Relaxed structures from a DFT study of Cl at the Σ5 (001) twist grain boundary in fcc Cu

They can include metastable forms and reference structures, such as a clean host or a free molecule. Learned potentials proposed many of the starting structures, and made any amorphous part.

A periodic cell (ClCu149), relaxed in r2SCAN with the first 20 atoms held:
150
Lattice="5.6536 5.6536 0 -5.6536 5.6536 0 -2.8221 -0.5261 27.4167" pbc="T T T"
Cu 0.778 2.521 0.184
Cu -0.217 4.824 0.183
Cu -3.695 6.005 0.18
Cu 1.959 6.004 0.18
Cu -1.391 6.999 0.187
Cu 4.263 6.999 0.187
Cu 0.778 8.175 0.184
Cu -0.217 10.479 0.183
Cu -1.39 2.632 25.441
Cu -3.695 3.625 25.447
Cu -5.87 4.803 25.442
Cu -0.216 4.804 25.442
Cu -4.876 7.107 25.445
Cu 0.778 7.106 25.445
Cu -1.39 8.286 25.441
Cu -3.695 9.279 25.447
Cu -2.543 0.307 25.665
Cu -2.543 5.96 25.665
Cu -5.37 3.142 27.379
Cu 0.284 3.142 27.379
Cu -0.874 3.128 1.916
Cu -4.215 4.24 1.915
Cu 1.438 4.24 1.913
Cu -1.988 5.354 1.916
Cu 3.665 5.355 1.915
Cu -3.099 7.666 1.914
Cu 2.554 7.666 1.915
Cu -0.872 8.781 1.916
Cu 0.285 0.857 1.978
Cu 0.284 6.511 1.977
Cu -1.418 1.433 3.714
Cu 0.85 2.572 3.712
Cu -2.544 3.694 3.725
Cu 3.11 3.694 3.722
Cu -0.282 4.817 3.712
Cu -3.665 5.956 3.712
Cu 1.988 5.955 3.712
Cu -1.419 7.086 3.713
Cu 0.85 8.225 3.713
Cu -0.283 10.47 3.714
Cu 0.287 0.876 5.491
Cu -0.844 3.139 5.499
Cu -4.239 4.274 5.5
Cu 1.415 4.273 5.5
Cu -1.974 5.399 5.501
Cu 3.678 5.399 5.501
Cu 0.284 6.531 5.49
Cu -3.108 7.663 5.501
Cu 2.546 7.66 5.5
Cu -0.846 8.791 5.501
Cu -1.406 1.45 7.278
Cu 0.851 2.586 7.281
Cu -2.538 3.713 7.279
Cu -0.277 4.848 7.289
Cu -3.671 5.976 7.283
Cu 1.979 5.977 7.282
Cu -1.411 7.102 7.283
Cu 0.85 8.239 7.276
Cu -2.541 9.369 7.285
Cu -0.281 10.5 7.287
Cu -3.105 2.026 9.054
Cu -0.84 3.154 9.066
Cu -4.229 4.284 9.061
Cu 1.423 4.29 9.075
Cu -1.976 5.415 9.073
Cu 3.669 5.425 9.07
Cu -5.363 6.558 9.065
Cu 0.288 6.561 9.07
Cu -3.109 7.686 9.063
Cu -0.846 8.809 9.064
Cu -5.921 4.865 10.801
Cu -0.277 4.861 10.82
Cu -1.425 7.145 10.847
Cu -1.42 1.49 10.851
Cu 0.879 2.589 10.887
Cu -2.558 3.693 10.867
Cu -3.662 5.992 10.855
Cu 1.983 6.04 10.876
Cu 0.88 8.254 10.871
Cu -2.556 9.383 10.876
Cu -0.818 3.167 12.611
Cu -4.23 4.368 12.642
Cu 1.351 4.458 12.599
Cu -1.936 5.339 12.599
Cu 3.732 5.438 12.574
Cu -5.416 6.536 12.619
Cu 0.158 6.604 12.649
Cu -0.775 8.895 12.583
Cu -3.048 7.55 12.722
Cu -3.132 2.007 12.848
Cl 2.128 3.485 14.518
Cu -5.911 4.797 14.564
Cu -0.431 4.876 14.576
Cu -1.304 7.979 14.723
Cu -1.444 2.51 14.802
Cu -3.655 3.599 14.809
Cu -2.697 5.879 14.776
Cu 3.121 5.997 14.81
Cu 0.928 7.048 14.83
Cu -4.859 7.052 14.865
Cu 0.256 8.751 16.54
Cu -0.853 0.81 16.573
Cu -3.112 1.96 16.627
Cu 0.226 3.118 16.597
Cu -1.981 4.227 16.556
Cu -4.28 5.322 16.571
Cu 1.394 5.364 16.599
Cu -0.846 6.437 16.553
Cu -3.094 7.559 16.637
Cu -1.932 9.88 16.556
Cu 1.978 3.658 18.349
Cu -1.413 8.179 18.349
Cu -1.426 2.531 18.378
Cu -3.69 3.66 18.36
Cu -5.94 4.784 18.374
Cu -0.284 4.789 18.371
Cu -2.547 5.9 18.369
Cu 3.109 5.905 18.355
Cu -4.823 7.055 18.353
Cu 0.829 7.061 18.37
Cu -0.854 0.841 20.141
Cu -3.118 1.965 20.136
Cu -1.983 4.231 20.145
Cu -4.249 5.365 20.14
Cu 1.412 5.36 20.142
Cu -0.855 6.495 20.143
Cu -3.116 7.623 20.135
Cu -1.982 9.88 20.145
Cu -5.378 3.101 20.155
Cu 0.282 3.1 20.155
Cu -2.547 0.283 21.913
Cu -1.426 2.544 21.926
Cu -3.671 3.674 21.92
Cu -5.939 4.815 21.927
Cu -0.285 4.814 21.923
Cu -2.55 5.936 21.915
Cu -4.809 7.06 21.924
Cu 0.845 7.06 21.926
Cu -1.425 8.195 21.925
Cu -3.67 9.328 21.923
Cu -3.103 1.964 23.718
Cu -5.371 3.119 23.654
Cu 0.282 3.119 23.653
Cu -1.991 4.275 23.715
Cu -4.215 5.39 23.718
Cu 1.437 5.389 23.716
Cu -6.529 6.503 23.716
Cu -0.875 6.501 23.715
Cu -3.102 7.617 23.718
Cu -1.991 9.928 23.715

A slab (ClCu150), relaxed in r2SCAN with the first 20 atoms held:
151
Lattice="5.6536 5.6536 0 -5.6536 5.6536 0 0 0 38.16" pbc="T T F"
Cu 0.785 1.468 17.111
Cu -1.386 2.646 17.111
Cu 1.963 3.638 17.111
Cu -0.207 4.817 17.111
Cu 0.785 7.121 17.111
Cu -1.386 8.3 17.111
Cu 1.963 9.292 17.111
Cu -0.207 10.47 17.111
Cu -2.538 5.969 17.332
Cu 3.116 5.969 17.332
Cu 0.289 3.142 19.046
Cu 0.289 8.796 19.046
Cu -3.035 4.294 19.266
Cu 2.619 4.294 19.266
Cu -0.863 5.473 19.266
Cu 4.791 5.473 19.266
Cu -4.213 6.466 19.266
Cu 1.441 6.465 19.266
Cu -2.042 7.644 19.266
Cu 3.612 7.644 19.266
Cu 0.855 1.446 6.489
Cu -1.407 2.576 6.489
Cu -3.668 3.707 6.489
Cu 1.985 3.708 6.489
Cu -0.277 4.838 6.489
Cu -2.538 5.969 6.489
Cu 3.116 5.969 6.489
Cu 0.855 7.099 6.489
Cu -1.407 8.23 6.489
Cu -0.277 10.492 6.488
Cu -0.841 0.881 8.22
Cu 0.289 3.142 8.22
Cu -1.972 4.272 8.22
Cu 3.681 4.272 8.22
Cu -4.234 5.403 8.22
Cu 1.419 5.403 8.22
Cu -0.842 6.534 8.22
Cu -3.104 7.665 8.22
Cu 2.55 7.665 8.22
Cu 0.289 8.796 8.219
Cu 0.853 1.446 10.013
Cu -1.407 2.578 10.013
Cu -3.669 3.706 10.013
Cu 1.985 3.707 10.013
Cu -0.276 4.838 10.014
Cu -2.538 5.969 10.011
Cu 3.116 5.969 10.011
Cu 0.853 7.1 10.013
Cu -1.406 8.231 10.013
Cu -0.276 10.491 10.014
Cu -0.842 0.882 11.797
Cu 0.289 3.142 11.807
Cu -1.971 4.273 11.797
Cu 3.682 4.273 11.797
Cu -4.234 5.402 11.797
Cu 1.42 5.402 11.797
Cu -0.842 6.536 11.796
Cu -3.105 7.665 11.797
Cu 2.549 7.665 11.797
Cu 0.289 8.796 11.807
Cu 0.855 1.438 13.583
Cu -1.415 2.577 13.582
Cu -3.661 3.707 13.583
Cu 1.993 3.708 13.583
Cu -0.277 4.846 13.583
Cu -2.538 5.969 13.572
Cu 3.116 5.969 13.573
Cu 0.854 7.092 13.583
Cu -1.415 8.23 13.583
Cu -0.277 10.5 13.582
Cu 0.289 3.142 15.317
Cu 0.289 8.796 15.318
Cu -0.867 0.871 15.381
Cu -1.982 4.298 15.382
Cu 3.671 4.298 15.381
Cu -4.209 5.413 15.38
Cu 1.445 5.413 15.381
Cu -0.867 6.525 15.381
Cu -3.094 7.64 15.381
Cu 2.56 7.64 15.381
Cu -0.267 1.472 21.002
Cu 1.96 2.586 21.002
Cu -1.382 3.699 21.002
Cu -4.809 4.813 21.002
Cu 0.843 4.814 21.002
Cu -0.268 7.124 21.002
Cu 1.96 8.24 21.001
Cu -1.383 9.351 21.002
Cu -2.538 5.968 21.065
Cu 3.115 5.969 21.065
Cu -1.974 2.02 22.803
Cu 0.289 3.142 22.815
Cu -3.105 4.265 22.805
Cu 2.549 4.264 22.802
Cu -0.834 5.403 22.808
Cu 4.82 5.403 22.802
Cu -4.242 6.536 22.802
Cu 1.411 6.535 22.804
Cu -1.973 7.673 22.805
Cu 0.29 8.795 22.813
Cu -0.279 1.446 24.593
Cu 1.984 2.576 24.599
Cu -1.409 3.708 24.595
Cu -4.799 4.839 24.593
Cu 0.855 4.837 24.595
Cu -2.539 5.969 24.585
Cu 3.115 5.968 24.583
Cu -0.278 7.1 24.595
Cu 1.984 8.229 24.599
Cu -1.407 9.363 24.592
Cu -1.976 2.011 26.38
Cu 0.284 3.144 26.385
Cu -3.101 4.278 26.382
Cu 2.55 4.272 26.38
Cu -0.844 5.405 26.38
Cu 4.81 5.405 26.379
Cu -4.233 6.535 26.38
Cu 1.418 6.529 26.382
Cu -1.971 7.662 26.383
Cu 0.29 8.795 26.381
Cu -0.278 1.449 28.165
Cu 1.984 2.577 28.174
Cu -1.422 3.709 28.178
Cu -4.797 4.839 28.164
Cu 0.852 4.825 28.178
Cu -2.537 5.982 28.18
Cu 3.111 5.968 28.165
Cu -0.263 7.098 28.177
Cu 1.984 8.23 28.175
Cu -1.408 9.357 28.165
Cu 4.811 5.403 29.94
Cu -1.97 1.998 29.974
Cu 0.272 3.121 29.98
Cu -3.126 4.288 29.98
Cu 2.563 4.276 29.975
Cu -0.842 5.403 29.95
Cu -4.249 6.532 29.975
Cu 1.439 6.519 29.981
Cu -1.958 7.686 29.98
Cu 0.285 8.81 29.974
Cu 1.984 2.578 31.69
Cu -1.433 3.73 31.695
Cu 0.83 4.814 31.694
Cu -2.516 5.993 31.693
Cu -0.252 7.078 31.695
Cu 1.984 8.231 31.689
Cu -0.276 1.494 31.757
Cu -4.753 4.836 31.759
Cu 3.066 5.971 31.758
Cu -1.41 9.315 31.756
Cl 4.811 5.411 33.4

A slab (ClCu150), relaxed in r2SCAN with the first 20 atoms held:
151
Lattice="5.6536 5.6536 0 -5.6536 5.6536 0 0 0 38.16" pbc="T T F"
Cu 0.785 1.468 17.111
Cu -1.386 2.646 17.111
Cu 1.963 3.638 17.111
Cu -0.207 4.817 17.111
Cu 0.785 7.121 17.111
Cu -1.386 8.3 17.111
Cu 1.963 9.292 17.111
Cu -0.207 10.47 17.111
Cu -2.538 5.969 17.332
Cu 3.116 5.969 17.332
Cu 0.289 3.142 19.046
Cu 0.289 8.796 19.046
Cu -3.035 4.294 19.266
Cu 2.619 4.294 19.266
Cu -0.863 5.473 19.266
Cu 4.791 5.473 19.266
Cu -4.213 6.466 19.266
Cu 1.441 6.465 19.266
Cu -2.042 7.644 19.266
Cu 3.612 7.644 19.266
Cu 0.854 1.443 6.488
Cu -1.408 2.574 6.488
Cu -3.669 3.705 6.488
Cu 1.985 3.705 6.488
Cu -0.277 4.836 6.488
Cu -2.538 5.967 6.488
Cu 3.115 5.967 6.488
Cu 0.854 7.097 6.488
Cu -1.408 8.228 6.488
Cu -0.277 10.49 6.488
Cu -0.842 0.879 8.219
Cu 0.288 3.14 8.219
Cu -1.973 4.27 8.219
Cu 3.681 4.27 8.219
Cu -4.235 5.401 8.219
Cu 1.419 5.401 8.219
Cu -0.842 6.532 8.219
Cu -3.104 7.663 8.219
Cu 2.55 7.663 8.219
Cu 0.288 8.793 8.219
Cu 0.853 1.445 10.013
Cu -1.407 2.576 10.013
Cu -3.67 3.705 10.013
Cu 1.984 3.705 10.013
Cu -0.276 4.835 10.012
Cu -2.538 5.967 10.011
Cu 3.115 5.967 10.011
Cu 0.853 7.098 10.012
Cu -1.407 8.229 10.013
Cu -0.276 10.489 10.012
Cu -0.842 0.881 11.796
Cu 0.288 3.14 11.807
Cu -1.971 4.271 11.796
Cu 3.682 4.271 11.797
Cu -4.235 5.401 11.796
Cu 1.419 5.401 11.796
Cu -0.842 6.534 11.796
Cu -3.105 7.663 11.797
Cu 2.549 7.663 11.797
Cu 0.289 8.794 11.806
Cu 0.854 1.437 13.583
Cu -1.416 2.575 13.583
Cu -3.661 3.707 13.582
Cu 1.993 3.707 13.582
Cu -0.277 4.845 13.583
Cu -2.538 5.968 13.572
Cu 3.115 5.968 13.572
Cu 0.854 7.091 13.582
Cu -1.415 8.229 13.582
Cu -0.277 10.499 13.582
Cu 0.289 3.142 15.318
Cu 0.289 8.795 15.317
Cu -0.867 0.87 15.38
Cu -1.983 4.298 15.381
Cu 3.671 4.297 15.38
Cu -4.209 5.413 15.381
Cu 1.445 5.413 15.38
Cu -0.867 6.524 15.381
Cu -3.094 7.64 15.38
Cu 2.56 7.639 15.381
Cu -0.267 1.47 21.001
Cu 1.961 2.585 21.003
Cu -1.383 3.698 21.002
Cu -4.808 4.812 21.001
Cu 0.844 4.813 21.002
Cu -0.266 7.124 21
Cu 1.962 8.24 21.002
Cu -1.382 9.351 21.002
Cu -2.538 5.968 21.064
Cu 3.116 5.969 21.065
Cu -1.97 2.018 22.805
Cu 0.29 3.14 22.812
Cu -3.103 4.264 22.807
Cu 2.551 4.264 22.802
Cu -0.832 5.402 22.804
Cu 4.821 5.403 22.802
Cu -4.242 6.534 22.805
Cu 1.411 6.534 22.802
Cu -1.97 7.671 22.803
Cu 0.29 8.794 22.814
Cu -0.276 1.444 24.599
Cu 1.987 2.574 24.592
Cu -1.405 3.706 24.594
Cu -4.797 4.837 24.595
Cu 0.857 4.835 24.593
Cu -2.536 5.967 24.584
Cu 3.117 5.967 24.582
Cu -0.276 7.098 24.599
Cu 1.985 8.226 24.595
Cu -1.406 9.361 24.593
Cu -1.976 2.01 26.382
Cu 0.29 3.138 26.381
Cu -3.1 4.271 26.38
Cu 2.554 4.271 26.38
Cu -0.843 5.398 26.382
Cu 4.813 5.403 26.38
Cu -4.227 6.528 26.383
Cu 1.421 6.531 26.38
Cu -1.971 7.661 26.38
Cu 0.293 8.797 26.384
Cu -0.275 1.442 28.173
Cu 1.987 2.57 28.165
Cu -1.407 3.691 28.178
Cu -4.796 4.848 28.178
Cu 0.853 4.835 28.164
Cu -2.522 5.964 28.178
Cu 3.117 5.969 28.166
Cu -0.274 7.096 28.174
Cu 1.973 8.228 28.177
Cu -1.402 9.358 28.165
Cu 2.552 4.269 29.941
Cu -1.985 1.986 29.98
Cu 0.304 3.141 29.974
Cu -3.102 4.268 29.95
Cu -0.819 5.384 29.979
Cu 4.8 5.395 29.976
Cu 1.425 6.517 29.975
Cu -4.217 6.551 29.98
Cu -1.973 7.675 29.975
Cu 0.27 8.807 29.981
Cu -0.274 1.442 31.69
Cu -1.428 3.679 31.693
Cu -4.774 4.858 31.693
Cu -2.511 5.942 31.694
Cu -0.274 7.096 31.689
Cu 1.963 8.248 31.695
Cu 1.984 2.524 31.755
Cu 0.806 4.837 31.755
Cu 3.12 6.009 31.756
Cu -1.358 9.353 31.759
Cl 2.545 4.261 33.401

A slab (ClCu149), relaxed in r2SCAN with the first 20 atoms held:
150
Lattice="5.6536 5.6536 0 -5.6536 5.6536 0 0 0 38.16" pbc="T T F"
Cu 0.785 1.468 17.111
Cu -1.386 2.646 17.111
Cu 1.963 3.638 17.111
Cu -0.207 4.817 17.111
Cu 0.785 7.121 17.111
Cu -1.386 8.3 17.111
Cu 1.963 9.292 17.111
Cu -0.207 10.47 17.111
Cu -2.538 5.969 17.332
Cu 3.116 5.969 17.332
Cu 0.289 3.142 19.046
Cu 0.289 8.796 19.046
Cu -3.035 4.294 19.266
Cu 2.619 4.294 19.266
Cu -0.863 5.473 19.266
Cu 4.791 5.473 19.266
Cu -4.213 6.466 19.266
Cu 1.441 6.465 19.266
Cu -2.042 7.644 19.266
Cu 3.612 7.644 19.266
Cu 0.855 1.446 6.488
Cu -1.408 2.577 6.488
Cu -3.669 3.708 6.487
Cu 1.985 3.708 6.488
Cu -0.277 4.839 6.488
Cu -2.538 5.969 6.487
Cu 3.115 5.969 6.488
Cu 0.854 7.1 6.487
Cu -1.407 8.23 6.488
Cu -0.277 10.492 6.488
Cu -0.842 0.881 8.219
Cu 0.289 3.142 8.219
Cu -1.973 4.273 8.219
Cu 3.681 4.272 8.219
Cu -4.234 5.403 8.219
Cu 1.419 5.403 8.219
Cu -0.842 6.535 8.219
Cu -3.104 7.666 8.219
Cu 2.55 7.666 8.219
Cu 0.289 8.796 8.219
Cu 0.854 1.447 10.012
Cu -1.407 2.578 10.012
Cu -3.669 3.707 10.013
Cu 1.984 3.707 10.013
Cu -0.276 4.838 10.012
Cu -2.538 5.969 10.011
Cu 3.115 5.969 10.011
Cu 0.853 7.101 10.013
Cu -1.407 8.231 10.013
Cu -0.276 10.491 10.012
Cu -0.842 0.882 11.796
Cu 0.289 3.142 11.806
Cu -1.971 4.273 11.797
Cu 3.683 4.273 11.796
Cu -4.234 5.402 11.796
Cu 1.419 5.402 11.796
Cu -0.842 6.536 11.796
Cu -3.105 7.665 11.796
Cu 2.549 7.665 11.797
Cu 0.289 8.796 11.807
Cu 0.854 1.438 13.582
Cu -1.415 2.576 13.582
Cu -3.661 3.708 13.582
Cu 1.993 3.708 13.582
Cu -0.277 4.846 13.582
Cu -2.538 5.969 13.572
Cu 3.115 5.969 13.572
Cu 0.854 7.092 13.583
Cu -1.415 8.23 13.583
Cu -0.277 10.5 13.583
Cu 0.288 3.142 15.317
Cu 0.289 8.796 15.318
Cu -0.867 0.871 15.381
Cu -1.982 4.298 15.38
Cu 3.671 4.298 15.381
Cu -4.209 5.413 15.38
Cu 1.445 5.413 15.381
Cu -0.867 6.525 15.38
Cu -3.094 7.64 15.38
Cu 2.56 7.64 15.38
Cu -0.267 1.471 21.002
Cu 1.961 2.587 21.003
Cu -1.382 3.698 21.003
Cu -4.809 4.814 21.002
Cu 0.845 4.813 21.002
Cu -0.267 7.125 21.002
Cu 1.961 8.239 21.003
Cu -1.383 9.352 21.002
Cu -2.538 5.97 21.065
Cu 3.116 5.968 21.064
Cu -1.971 2.018 22.804
Cu 0.289 3.142 22.816
Cu -3.104 4.266 22.802
Cu 2.55 4.266 22.808
Cu -0.833 5.404 22.803
Cu 4.821 5.404 22.805
Cu -4.243 6.536 22.802
Cu 1.413 6.534 22.805
Cu -1.971 7.673 22.806
Cu 0.289 8.795 22.813
Cu -0.277 1.447 24.602
Cu 1.985 2.575 24.596
Cu -1.407 3.709 24.594
Cu -4.798 4.838 24.593
Cu 0.855 4.839 24.597
Cu -2.537 5.968 24.583
Cu 3.118 5.969 24.586
Cu -0.275 7.099 24.598
Cu 1.985 8.23 24.593
Cu -1.406 9.361 24.597
Cu -1.974 2.012 26.382
Cu 0.291 3.147 26.388
Cu -3.101 4.274 26.382
Cu 2.551 4.271 26.381
Cu -0.842 5.405 26.383
Cu 4.807 5.401 26.387
Cu -4.233 6.533 26.38
Cu 1.426 6.532 26.384
Cu -1.97 7.662 26.384
Cu 0.289 8.798 26.384
Cu -0.279 1.45 28.174
Cu 1.982 2.568 28.169
Cu -1.401 3.71 28.177
Cu -4.806 4.846 28.166
Cu 0.856 4.852 28.183
Cu -2.535 5.97 28.173
Cu 3.123 5.963 28.178
Cu -0.267 7.101 28.173
Cu 1.986 8.23 28.169
Cu -1.411 9.345 28.188
Cu -3.095 4.278 29.936
Cu 2.54 4.259 29.947
Cu -1.976 2.042 29.967
Cu 0.26 3.157 29.976
Cu -0.847 5.38 29.982
Cu 4.822 5.397 29.98
Cu -4.233 6.522 29.978
Cu 1.441 6.569 29.995
Cu -1.973 7.617 29.988
Cu 0.31 8.812 29.974
Cu -0.294 1.47 31.662
Cu 1.966 2.578 31.672
Cu 0.882 4.846 31.67
Cu 3.137 5.954 31.681
Cu -0.257 7.102 31.679
Cu -1.442 9.332 31.681
Cu -2.504 5.964 31.762
Cu 2.032 8.227 31.76
Cu 0.778 10.509 31.755
Cl -3.216 4.326 33.312
